Relaxed structures: R-3m Sb2Te3(0001) on I4/mmm SrO2(001)

5 cells of Sb2Te3(0001) on 6 of SrO2(001), with [10-10] along [100]; the film is strained by −1.0% and −4.8% in the plane and +3.1% along its normal. The learned potential PET-MAD placed the film on the substrate, for up to three pairs of terminations. DFT then relaxed up to 6 Å on each side of the interface, with the rest of the substrate held and the rest of the film rigid, and the same atoms of each slab alone.

The strained slab of R-3m Sb2Te3(0001) alone (30 Sb and 45 Te atoms), relaxed in r2SCAN+rVV10:
75
Lattice="-7.0633 0 0 -3.5317 -10.595 0 0 0 43.2" pbc="T T F"
Te -3.517 -9.935 7.136
Te -7.049 -7.821 7.135
Te -3.519 -5.698 7.136
Te -7.049 -3.581 7.137
Te -3.517 -1.46 7.135
Sb -5.897 -9.937 8.881
Sb -9.429 -7.817 8.88
Sb -5.901 -5.702 8.88
Sb -2.367 -3.578 8.879
Sb -5.898 -1.46 8.88
Te -8.301 -9.935 10.915
Te -4.771 -7.815 10.915
Te -8.302 -5.696 10.915
Te -4.77 -3.579 10.912
Te -1.238 -1.46 10.914
Sb -3.641 -9.935 12.941
Sb -7.173 -7.816 12.941
Sb -3.641 -5.697 12.941
Sb -7.173 -3.578 12.941
Sb -3.641 -1.459 12.941
Te -6.021 -9.937 14.694
Te -9.552 -7.818 14.694
Te -6.021 -5.699 14.694
Te -2.489 -3.58 14.694
Te -6.021 -1.461 14.694
Te -8.285 -9.937 17.814
Te -4.753 -7.818 17.814
Te -8.285 -5.699 17.814
Te -4.753 -3.58 17.814
Te -1.221 -1.461 17.814
Sb -3.599 -9.937 19.563
Sb -7.13 -7.818 19.563
Sb -3.599 -5.699 19.563
Sb -7.13 -3.58 19.563
Sb -3.599 -1.461 19.563
Te -5.974 -9.937 21.601
Te -9.506 -7.817 21.601
Te -5.974 -5.698 21.601
Te -2.442 -3.579 21.601
Te -5.974 -1.46 21.601
Sb -8.35 -9.935 23.639
Sb -4.819 -7.816 23.639
Sb -8.35 -5.697 23.639
Sb -4.819 -3.578 23.639
Sb -1.287 -1.459 23.639
Te -3.666 -9.937 25.392
Te -7.198 -7.818 25.392
Te -3.666 -5.699 25.392
Te -7.198 -3.58 25.392
Te -3.666 -1.461 25.392
Te -5.93 -9.937 28.512
Te -9.462 -7.818 28.512
Te -5.93 -5.699 28.512
Te -2.399 -3.58 28.512
Te -5.93 -1.461 28.512
Sb -8.308 -9.937 30.261
Sb -4.776 -7.818 30.261
Sb -8.308 -5.699 30.261
Sb -4.776 -3.58 30.261
Sb -1.244 -1.461 30.261
Te -3.645 -9.937 32.285
Te -7.176 -7.818 32.285
Te -3.645 -5.699 32.285
Te -7.176 -3.58 32.285
Te -3.645 -1.461 32.285
Sb -6.042 -9.934 34.317
Sb -9.573 -7.815 34.317
Sb -6.042 -5.696 34.317
Sb -2.51 -3.577 34.317
Sb -6.042 -1.458 34.317
Te -8.429 -9.938 36.065
Te -4.897 -7.819 36.065
Te -8.429 -5.7 36.065
Te -4.897 -3.581 36.065
Te -1.366 -1.462 36.065
